Relaxed surfaces of NMo2ZnNb (P4/nmm)

Miller indices refer to the conventional cell with roughly a = 3.1 Å, c = 14.0 Å. A slab's termination, or an adsorbate's site, needn't be the most stable one. Unless it was free, the lattice is the bulk crystal's, which may come from another functional.

A (001) slab (4 Mo, 2 N, 2 Nb and 2 Zn atoms), relaxed in PBEsol:
10
Lattice="3.0769 0 0 0 3.0769 0 0 0 27.2626" pbc="T T F"
Zn 0.769 0.769 7.501
Mo 2.308 2.308 9.047
Mo 0.769 0.769 10.519
Nb 2.308 2.308 12.371
N 0.769 0.769 12.646
N 2.308 2.308 14.616
Nb 0.769 0.769 14.891
Mo 2.308 2.308 16.744
Mo 0.769 0.769 18.215
Zn 2.308 2.308 19.762

A (001) slab (4 Mo, 2 N, 2 Nb and 2 Zn atoms), relaxed in PBEsol:
10
Lattice="3.0769 0 0 0 3.0769 0 0 0 26.7908" pbc="T T F"
N 2.308 2.308 7.389
Nb 0.769 0.769 7.706
Mo 2.308 2.308 9.533
Mo 0.769 0.769 10.96
Zn 2.308 2.308 12.653
Zn 0.769 0.769 14.138
Mo 2.308 2.308 15.831
Mo 0.769 0.769 17.258
Nb 2.308 2.308 19.084
N 0.769 0.769 19.402
